Relaxed crystal structures

Ag(S8)2(AsF6) (C2/c), relaxed in r2SCAN+rVV10:
{"group": "C2/c", "cell": {"a": 17.224, "b": 7.788, "c": 15.218, "beta": 102}, "sites": [["Ag", "4e", 0, 0.3207, 0.25], ["As", "4a", 0, 0, 0], ["S", "8f", 0.0809, 0.481, 0.1397], ["S", "8f", 0.096, 0.2932, 0.8304], ["S", "8f", 0.1263, 0.2982, 0.7076], ["S", "8f", 0.1348, 0.1309, 0.252], ["S", "8f", 0.1426, 0.3454, 0.4421], ["S", "8f", 0.1672, 0.294, 0.1588], ["S", "8f", 0.1827, 0.4102, 0.9256], ["S", "8f", 0.2032, 0.1766, 0.3778], ["F", "8f", 0.0077, 0.0485, 0.3898], ["F", "8f", 0.016, 0.2166, 0.9814], ["F", "8f", 0.1015, 0.0307, 0.5355]]}

AgF (Fm-3m), relaxed in r2SCAN+rVV10:
{"group": "Fm-3m", "cell": {"a": 4.885}, "sites": [["Ag", "4a", 0, 0, 0], ["F", "4b", 0.5, 0.5, 0.5]]}

Ag2(AsF6)F (Fd-3m), relaxed in r2SCAN+rVV10:
{"group": "Fd-3m", "origin": 2, "cell": {"a": 10.243}, "sites": [["Ag", "16d", 0.5, 0.5, 0.5], ["As", "8a", 0.125, 0.125, 0.125], ["F", "8b", 0.375, 0.375, 0.375], ["F", "48f", 0.2953, 0.125, 0.125]]}

Ag3SF (R3c), relaxed in r2SCAN:
{"group": "R3c", "cell": {"a": 6.349, "c": 15.791}, "sites": [["S", "6a", 0, 0, 0], ["F", "6a", 0, 0, 0.2752], ["Ag", "18b", -0.003, 0.2666, 0.1167]]}

Ag3SF (P1), relaxed in r2SCAN+rVV10:
{"group": "P1", "cell": {"a": 5.843, "b": 6.124, "c": 5.575, "alpha": 71.86, "beta": 63.26, "gamma": 70.69}, "sites": [["S", "1a", 0, 0, 0], ["S", "1a", 0.6338, 0.4827, 0.3676], ["F", "1a", 0.2977, 0.154, 0.3037], ["F", "1a", 0.9388, 0.6373, 0.6715], ["Ag", "1a", 0.2938, 0.2697, 0.7077], ["Ag", "1a", 0.8491, 0.0447, 0.5203], ["Ag", "1a", 0.48, 0.841, 0.0428], ["Ag", "1a", 1.0978, 0.5535, 0.208], ["Ag", "1a", 0.3328, 0.769, 0.654], ["Ag", "1a", 0.643, 0.3622, 0.9002]]}

Ag3SF (P1), relaxed in r2SCAN+rVV10:
{"group": "P1", "cell": {"a": 5.401, "b": 6.608, "c": 9.81, "alpha": 98.48, "beta": 98.63, "gamma": 105.81}, "sites": [["Ag", "1a", 0, 0, 0], ["Ag", "1a", -0.0006, 0.5036, 0.9809], ["Ag", "1a", 0.0089, 0.0747, 0.3633], ["Ag", "1a", 0.0979, 0.7885, 0.7498], ["Ag", "1a", 0.1692, 0.224, 0.6611], ["Ag", "1a", 0.4316, 0.9572, 0.5276], ["Ag", "1a", 0.4848, 0.6819, 0.2175], ["Ag", "1a", 0.5132, 0.4011, 0.4429], ["Ag", "1a", 0.5961, 0.6235, 0.8279], ["Ag", "1a", 0.6043, 0.2785, 0.1341], ["Ag", "1a", 0.6054, 0.108, 0.8306], ["Ag", "1a", 0.9982, 0.5808, 0.3682], ["S", "1a", 0.1394, 0.335, 0.2123], ["S", "1a", 0.4278, 0.8653, 0.9781], ["S", "1a", 0.7599, 0.3605, 0.6884], ["S", "1a", 0.8592, 0.835, 0.5222], ["F", "1a", 0.3024, 0.3216, 0.9175], ["F", "1a", 0.3056, 0.5899, 0.5977], ["F", "1a", 0.5356, 0.0451, 0.306], ["F", "1a", 0.9114, 0.7592, 0.1582]]}

Ag3SF (C2/c), relaxed in r2SCAN+rVV10:
{"group": "C2/c", "cell": {"a": 9.182, "b": 5.74, "c": 6.719, "beta": 110.88}, "sites": [["Ag", "4a", 0, 0, 0], ["Ag", "8f", 0.2022, 0.3916, 0.6467], ["S", "4e", 0, 0.3103, 0.25], ["F", "4c", 0.25, 0.25, 0]]}

Ag3SF (P-1), relaxed in r2SCAN+rVV10:
{"group": "P-1", "cell": {"a": 5.368, "b": 6.669, "c": 19.592, "alpha": 98.45, "beta": 98.84, "gamma": 105.9}, "sites": [["Ag", "2i", 0.6986, 0.4045, 0.2017], ["Ag", "2i", 0.7036, 0.9177, 0.1944], ["Ag", "2i", 0.7, 0.4851, 0.3828], ["Ag", "2i", 0.7909, 0.2075, 0.0721], ["Ag", "2i", 0.8606, 0.6271, 0.0319], ["Ag", "2i", 0.1237, 0.3609, 0.4661], ["Ag", "2i", 0.1811, 0.0926, 0.3168], ["Ag", "2i", 0.2023, 0.8122, 0.4208], ["Ag", "2i", 0.2957, 0.0325, 0.115], ["Ag", "2i", 0.2926, 0.6878, 0.2696], ["Ag", "2i", 0.3075, 0.524, 0.1178], ["Ag", "2i", 0.6941, 0.9885, 0.3852], ["S", "2i", 0.8247, 0.7399, 0.3051], ["S", "2i", 0.1191, 0.274, 0.187], ["S", "2i", 0.4636, 0.7722, 0.0456], ["S", "2i", 0.5599, 0.245, 0.4618], ["F", "2i", 1.0005, 0.7345, 0.1579], ["F", "2i", 0.2164, 0.4482, 0.3514], ["F", "2i", 0.5938, 0.1629, 0.2781], ["F", "1a", 0, 0, 0], ["F", "1b", 0, 0, 0.5]]}

Ag3F2 (P63/mmc), relaxed in r2SCAN:
{"group": "P6_3/mmc", "cell": {"a": 3.045, "c": 18.068}, "sites": [["Ag", "2c", "1/3", "2/3", 0.25], ["Ag", "4f", "1/3", "2/3", 0.5604], ["F", "4e", 0, 0, 0.155]]}

Ag3F2 (P63/mmc), relaxed in r2SCAN+rVV10:
{"group": "P6_3/mmc", "cell": {"a": 3.006, "c": 18.104}, "sites": [["Ag", "2c", "1/3", "2/3", 0.25], ["Ag", "4f", "1/3", "2/3", 0.5604], ["F", "4e", 0, 0, 0.155]]}

Ag4F3 (P-3m1), relaxed in r2SCAN+rVV10:
{"group": "P-3m1", "cell": {"a": 3.027, "c": 12.378}, "sites": [["Ag", "2d", "1/3", "2/3", 0.1366], ["Ag", "2d", "1/3", "2/3", 0.5878], ["F", "1a", 0, 0, 0], ["F", "2c", 0, 0, 0.2762]]}

Ag3F2 (Im-3m), relaxed in r2SCAN+rVV10:
{"group": "Im-3m", "cell": {"a": 6.888}, "sites": [["Ag", "12e", 0.3006, 0, 0], ["F", "8c", 0.25, 0.25, 0.25]]}

Ag3F2 (C2/m), relaxed in r2SCAN+rVV10:
{"group": "C2/m", "cell": {"a": 6.168, "b": 10.356, "c": 5.382, "beta": 113.96}, "sites": [["Ag", "4i", 0.1895, 0, 0.281], ["Ag", "8j", 0.2005, 0.1326, 0.7324], ["F", "8j", 0.0938, 0.3402, 0.7971]]}
